Relaxed structures: P-3m1 TiS2(0001) on 4H SiC(10-10)

6 cells of TiS2(0001) on 2 of SiC(10-10), with [1-100] along [1-210]; the film is strained by +4.0% and −1.7% in the plane and −0.7% along its normal. The learned potential PET-MAD placed the film on the substrate, for up to three pairs of terminations. DFT then relaxed up to 6 Å on each side of the interface, with the rest of the substrate held and the rest of the film rigid, and the same atoms of each slab alone.

The interface (56 C, 48 S, 56 Si and 24 Ti atoms), relaxed in r2SCAN+rVV10:
184
Lattice="6.1479 0 0 0 10.0628 0 0 0 53.76" pbc="T T F"
C 1.536 0.694 7.375
C 4.61 0.694 7.375
Si 1.536 2.399 7.436
Si 4.61 2.399 7.436
C 3.072 3.258 7.993
C 6.146 3.258 7.993
Si 3.072 9.985 7.984
Si 6.146 9.985 7.984
C 3.071 8.194 8.221
C 6.146 8.194 8.221
Si 3.072 5.066 8.29
Si 6.146 5.066 8.29
C 1.536 5.689 9.027
C 4.61 5.689 9.027
Si 1.535 7.62 8.955
Si 4.609 7.62 8.955
C 3.073 0.627 9.901
C 6.147 0.627 9.901
Si 0 2.467 9.936
Si 3.074 2.467 9.936
Si 1.536 0.002 10.772
Si 4.61 0.002 10.772
C 1.536 3.169 10.76
C 4.61 3.169 10.76
Si 1.537 5.047 10.832
Si 4.611 5.047 10.832
C 1.536 8.179 10.809
C 4.61 8.179 10.809
C 3.073 5.664 11.677
C 6.147 5.664 11.677
Si 0 7.579 11.67
Si 3.074 7.579 11.67
C 1.537 0.625 12.566
C 4.611 0.625 12.566
Si 1.537 2.516 12.566
Si 4.611 2.516 12.566
Si 0 0.001 13.453
Si 3.074 0.001 13.453
C 0 3.147 13.453
C 3.074 3.147 13.453
Si 0 5.033 13.453
Si 3.074 5.033 13.453
C 0 8.178 13.453
C 3.074 8.178 13.453
C 1.537 5.656 14.341
C 4.611 5.656 14.341
Si 1.537 7.548 14.341
Si 4.611 7.548 14.341
C 0 0.625 15.228
C 3.074 0.625 15.228
Si 0 2.516 15.228
Si 3.074 2.516 15.228
Si 1.537 0.001 16.115
Si 4.611 0.001 16.115
C 1.537 3.147 16.115
C 4.611 3.147 16.115
Si 1.537 5.033 16.115
Si 4.611 5.033 16.115
C 1.537 8.178 16.115
C 4.611 8.178 16.115
C 0 5.656 17.003
C 3.074 5.656 17.003
Si 0 7.548 17.003
Si 3.074 7.548 17.003
C 1.537 0.625 17.89
C 4.611 0.625 17.89
Si 1.537 2.516 17.89
Si 4.611 2.516 17.89
Si 0 0.001 18.778
Si 3.074 0.001 18.778
C 0 3.147 18.778
C 3.074 3.147 18.778
Si 0 5.033 18.778
Si 3.074 5.033 18.778
C 0 8.178 18.778
C 3.074 8.178 18.778
C 1.537 5.656 19.665
C 4.611 5.656 19.665
Si 1.537 7.548 19.665
Si 4.611 7.548 19.665
C 3.079 0.623 20.561
C 6.142 0.63 20.552
Si -0.001 2.521 20.568
Si 3.067 2.516 20.567
Si 1.526 0.019 21.432
Si 1.54 5.02 21.437
Si 4.604 5.019 21.431
C 1.537 8.188 21.422
C 4.617 8.186 21.435
Si 4.623 0.012 21.465
C 1.531 3.145 21.481
C 4.606 3.137 21.451
C 6.143 5.64 22.318
C 3.075 5.677 22.313
Si 0.009 7.538 22.287
Si 3.072 7.553 22.284
C 1.529 0.644 23.191
C 4.633 0.617 23.276
Si 1.58 2.534 23.31
Si 4.563 2.517 23.252
Si 3.045 0.012 24.029
C 0.042 8.157 24.042
C 6.107 3.139 24.139
Si 3.093 4.994 24.067
Si 6.128 5.019 24.088
C 3.058 8.196 24.07
C 3.105 3.188 24.158
Si 0.065 10.056 24.225
C 1.536 5.597 24.938
Si 1.545 7.479 24.901
Si 4.635 7.62 24.857
C 4.614 5.752 24.951
S 5.677 2.436 25.802
S 2.585 0.857 25.981
S 1.612 4.734 26.56
S 4.56 5.344 26.731
S 4.745 8.746 26.723
Ti 3.462 3.054 26.795
Ti 0.435 0.357 26.983
S 1.646 7.955 26.977
Ti 5.952 3.634 27.925
Ti 2.902 9.908 28.134
S 4.812 1.437 28.353
S 1.746 2.146 28.419
Ti 2.704 5.991 28.355
Ti 5.833 7.633 28.559
S 3.911 4.245 29.144
S 0.672 5.626 29.431
S 0.799 9.421 29.352
S 3.717 7.85 29.53
S 1.828 0.946 32.347
S 4.902 2.623 32.347
S 1.828 4.3 32.347
S 4.902 5.977 32.347
S 1.828 7.654 32.347
S 4.902 9.332 32.347
Ti 5.944 0.945 33.738
Ti 2.87 2.622 33.738
Ti 5.944 4.299 33.738
Ti 2.87 5.976 33.738
Ti 5.944 7.654 33.738
Ti 2.87 9.331 33.738
S 3.908 0.946 35.129
S 0.834 2.623 35.129
S 3.908 4.3 35.129
S 0.834 5.977 35.129
S 3.908 7.654 35.129
S 0.834 9.332 35.129
S 1.828 0.946 38.032
S 4.902 2.623 38.032
S 1.828 4.3 38.032
S 4.902 5.977 38.032
S 1.828 7.654 38.032
S 4.902 9.332 38.032
Ti 5.944 0.945 39.423
Ti 2.87 2.622 39.423
Ti 5.944 4.299 39.423
Ti 2.87 5.976 39.423
Ti 5.944 7.654 39.423
Ti 2.87 9.331 39.423
S 3.908 0.946 40.813
S 0.834 2.623 40.813
S 3.908 4.3 40.813
S 0.834 5.977 40.813
S 3.908 7.654 40.813
S 0.834 9.332 40.813
S 1.892 0.942 43.709
S 4.966 2.619 43.709
S 1.892 4.296 43.709
S 4.966 5.973 43.709
S 1.892 7.651 43.709
S 4.966 9.328 43.709
Ti 6.005 0.932 45.097
Ti 2.931 2.609 45.097
Ti 6.005 4.286 45.097
Ti 2.931 5.963 45.097
Ti 6.005 7.64 45.097
Ti 2.931 9.318 45.097
S 3.975 0.941 46.49
S 0.901 2.618 46.49
S 3.975 4.295 46.49
S 0.901 5.973 46.49
S 3.975 7.65 46.49
S 0.901 9.327 46.49

The strained slab of P-3m1 TiS2(0001) alone (48 S and 24 Ti atoms), relaxed in r2SCAN+rVV10:
72
Lattice="6.1479 0 0 0 10.0628 0 0 0 33.6" pbc="T T F"
S 1.727 0.9 6.89
S 4.799 2.579 6.89
S 1.724 4.255 6.89
S 4.798 5.934 6.89
S 1.725 7.61 6.89
S 4.801 9.289 6.892
Ti 5.842 0.892 8.28
Ti 2.774 2.58 8.279
Ti 5.851 4.248 8.283
Ti 2.782 5.934 8.283
Ti 5.856 7.601 8.282
Ti 2.771 9.29 8.285
S 3.812 0.903 9.669
S 0.737 2.58 9.669
S 3.81 4.255 9.67
S 0.736 5.933 9.671
S 3.811 7.609 9.669
S 0.737 9.288 9.671
S 1.795 0.896 12.568
S 4.869 2.573 12.568
S 1.795 4.25 12.568
S 4.869 5.927 12.568
S 1.795 7.604 12.568
S 4.869 9.282 12.568
Ti 5.911 0.895 13.959
Ti 2.837 2.572 13.959
Ti 5.911 4.249 13.959
Ti 2.837 5.926 13.959
Ti 5.911 7.604 13.959
Ti 2.837 9.281 13.959
S 3.875 0.896 15.349
S 0.801 2.573 15.349
S 3.875 4.25 15.349
S 0.801 5.927 15.349
S 3.875 7.604 15.349
S 0.801 9.282 15.349
S 1.795 0.896 18.253
S 4.869 2.573 18.253
S 1.795 4.25 18.253
S 4.869 5.927 18.253
S 1.795 7.604 18.253
S 4.869 9.282 18.253
Ti 5.911 0.895 19.643
Ti 2.837 2.572 19.643
Ti 5.911 4.249 19.643
Ti 2.837 5.926 19.643
Ti 5.911 7.604 19.643
Ti 2.837 9.281 19.643
S 3.875 0.896 21.034
S 0.801 2.573 21.034
S 3.875 4.25 21.034
S 0.801 5.927 21.034
S 3.875 7.604 21.034
S 0.801 9.282 21.034
S 1.859 0.892 23.929
S 4.933 2.569 23.929
S 1.859 4.246 23.929
S 4.933 5.924 23.929
S 1.859 7.601 23.929
S 4.933 9.278 23.929
Ti 5.972 0.882 25.317
Ti 2.898 2.559 25.317
Ti 5.972 4.236 25.317
Ti 2.898 5.913 25.317
Ti 5.972 7.591 25.317
Ti 2.898 9.268 25.317
S 3.942 0.891 26.71
S 0.868 2.568 26.71
S 3.942 4.246 26.71
S 0.868 5.923 26.71
S 3.942 7.6 26.71
S 0.868 9.277 26.71
